Relaxed point defects in BaSe (Fm-3m)

Each is one defect in a periodic cell, named by the atoms that it adds and removes. Nearby atoms may have rearranged, and its site needn't be the most stable one. Unless it was free, the lattice is the bulk crystal's, which may come from another functional.

K in place of one Ba atom (Ba26KSe27, charge +1), relaxed in r2SCAN:
54
Lattice="9.9708 0 -9.9708 0 9.9708 -9.9708 9.9708 9.9708 0" pbc="T T T"
Se 9.222 9.968 -17.468
Se 13.217 13.24 -16.616
Ba 16.583 13.323 -16.589
Se 16.54 16.611 -16.543
Se 9.961 6.707 -13.384
Se 9.961 13.235 -13.384
Ba 13.286 6.645 -13.291
Se 13.298 9.971 -13.303
Ba 13.286 13.297 -13.291
Se 13.295 16.63 -13.298
Ba 6.639 6.608 -13.236
Se 6.665 9.971 -13.154
Ba 9.952 9.971 -13.225
Se 16.611 13.239 -13.223
Ba 6.639 13.335 -13.236
Se 10.025 3.406 -10.03
Ba 3.328 6.647 -9.976
Ba 9.993 6.622 -9.999
Se 13.378 6.707 -9.965
Se 3.499 9.971 -9.953
Se 10.018 9.972 -10.024
Ba 13.218 9.971 -9.957
Se 13.378 13.236 -9.966
Ba 9.993 13.321 -10
Se 10.025 16.537 -10.029
Ba 6.744 3.339 -9.894
Se 6.674 6.621 -9.922
Ba 6.688 9.971 -9.92
Se 6.674 13.323 -9.923
Ba 6.745 16.604 -9.894
Se 17.468 9.973 -9.222
Ba 9.889 3.34 -6.75
Se 9.917 6.621 -6.68
Ba 3.388 9.971 -6.709
Ba 9.915 9.971 -6.693
Se 13.148 9.971 -6.671
Se 9.917 13.32 -6.681
Ba 9.89 16.602 -6.75
Se 6.569 3.33 -6.572
Ba 6.613 6.619 -6.617
Ba 13.232 6.609 -6.643
Se 3.246 6.702 -6.645
Se 6.596 9.971 -6.601
Ba 13.232 13.333 -6.643
Ba 16.262 9.971 -6.299
Se 9.947 9.971 -3.506
Ba 6.704 9.971 -3.392
Se 3.324 3.312 -3.328
Ba 9.971 6.647 -3.333
Se 6.64 6.703 -3.252
Ba 13.239 9.971 -3.275
Ba 9.971 13.297 -3.335
K 0.406 0.006 -0.412
Ba 3.329 3.326 -0.005

K in place of one Ba atom (Ba63KSe64, charge -1), relaxed in r2SCAN:
128
Lattice="-13.2944 0 13.2944 0 13.2944 13.2944 -13.2944 13.2944 0" pbc="T T T"
K 0 0.001 0.001
Ba -3.289 3.289 0
Ba -6.648 6.647 0
Ba -10.005 10.005 0
Ba -3.289 0 3.289
Se -3.329 3.329 3.329
Ba 0 3.289 3.289
Se -6.647 6.647 3.326
Ba -13.295 10.005 3.289
Se -9.965 9.965 3.329
Ba -10.005 13.295 3.289
Se -13.295 13.295 3.399
Ba -6.647 0 6.647
Se -6.647 3.326 6.647
Ba -13.295 6.647 6.647
Se -9.969 6.647 6.647
Ba -6.647 6.647 6.647
Se -3.326 6.647 6.647
Ba 0 6.647 6.648
Ba -16.614 9.974 6.646
Se -13.295 9.965 6.649
Ba -9.975 9.974 6.646
Se -6.647 9.969 6.647
Se -16.625 13.295 6.648
Ba -13.295 13.294 6.648
Se -9.965 13.295 6.649
Ba -6.647 13.295 6.647
Ba -16.615 16.615 6.646
Se -13.295 16.624 6.649
Ba -9.974 16.615 6.646
Ba -10.005 0 10.005
Ba -13.294 3.289 10.006
Se -9.965 3.329 9.965
Ba -16.615 6.646 9.975
Se -13.295 6.649 9.965
Ba -9.974 6.646 9.974
Se -6.647 6.647 9.969
Ba -19.943 9.974 9.974
Se -16.616 9.973 9.973
Ba -13.294 9.967 9.967
Se -9.973 9.973 9.973
Ba -6.646 9.974 9.974
Se -3.329 9.965 9.965
Ba 0 10.005 10.006
Se -19.94 13.295 9.964
Ba -16.622 13.295 9.967
Se -13.294 13.294 9.981
Ba -9.967 13.294 9.967
Se -6.649 13.295 9.965
Ba -3.289 13.295 10.006
Ba -19.943 16.615 9.974
Se -16.616 16.616 9.973
Ba -13.295 16.622 9.967
Se -9.973 16.616 9.973
Ba -6.646 16.615 9.974
Ba -16.614 19.943 9.975
Se -13.295 19.94 9.965
Ba -9.974 19.943 9.975
Ba -10.005 3.289 13.295
Se -13.295 3.399 13.295
Se -16.625 6.649 13.295
Ba -13.295 6.649 13.295
Se -9.965 6.649 13.295
Ba -6.647 6.647 13.295
Se -19.94 9.965 13.295
Ba -16.622 9.967 13.295
Se -13.295 9.981 13.295
Ba -9.967 9.967 13.294
Se -6.649 9.965 13.295
Ba -3.289 10.005 13.295
Se -23.19 13.295 13.294
Ba -19.941 13.295 13.294
Se -16.608 13.295 13.295
Ba -13.295 13.294 13.294
Se -9.981 13.295 13.294
Ba -6.648 13.295 13.295
Se -3.399 13.295 13.295
Se -19.94 16.625 13.295
Ba -16.622 16.622 13.295
Se -13.295 16.607 13.295
Ba -9.967 16.622 13.294
Se -6.649 16.624 13.295
Se -16.625 19.94 13.295
Ba -13.295 19.941 13.295
Se -9.965 19.94 13.295
Se -13.294 23.19 13.295
Ba -16.615 6.646 16.615
Se -13.295 6.649 16.625
Ba -9.974 6.646 16.615
Ba -19.943 9.975 16.614
Se -16.616 9.973 16.616
Ba -13.295 9.967 16.622
Se -9.973 9.973 16.616
Ba -6.646 9.974 16.614
Se -19.94 13.295 16.624
Ba -16.622 13.294 16.622
Se -13.295 13.295 16.607
Ba -9.967 13.295 16.622
Se -6.649 13.295 16.624
Se -23.26 16.624 16.624
Ba -19.943 16.615 16.615
Se -16.616 16.616 16.616
Ba -13.295 16.622 16.622
Se -9.973 16.616 16.616
Ba -6.647 16.615 16.615
Se -19.942 19.942 16.62
Ba -16.615 19.943 16.615
Se -13.295 19.94 16.625
Ba -9.975 19.943 16.615
Se -16.624 23.26 16.624
Ba -16.614 9.975 19.943
Se -13.295 9.965 19.94
Ba -9.974 9.974 19.943
Se -16.624 13.295 19.94
Ba -13.294 13.294 19.94
Se -9.965 13.295 19.94
Se -19.942 16.62 19.942
Ba -16.615 16.615 19.943
Se -13.295 16.624 19.941
Ba -9.975 16.615 19.943
Se -23.263 19.942 19.942
Ba -19.942 19.942 19.942
Se -16.621 19.942 19.942
Se -19.942 23.263 19.942
Se -13.294 13.295 23.19
Se -16.624 16.624 23.26
Se -19.942 19.942 23.263
Se -23.26 23.26 23.26
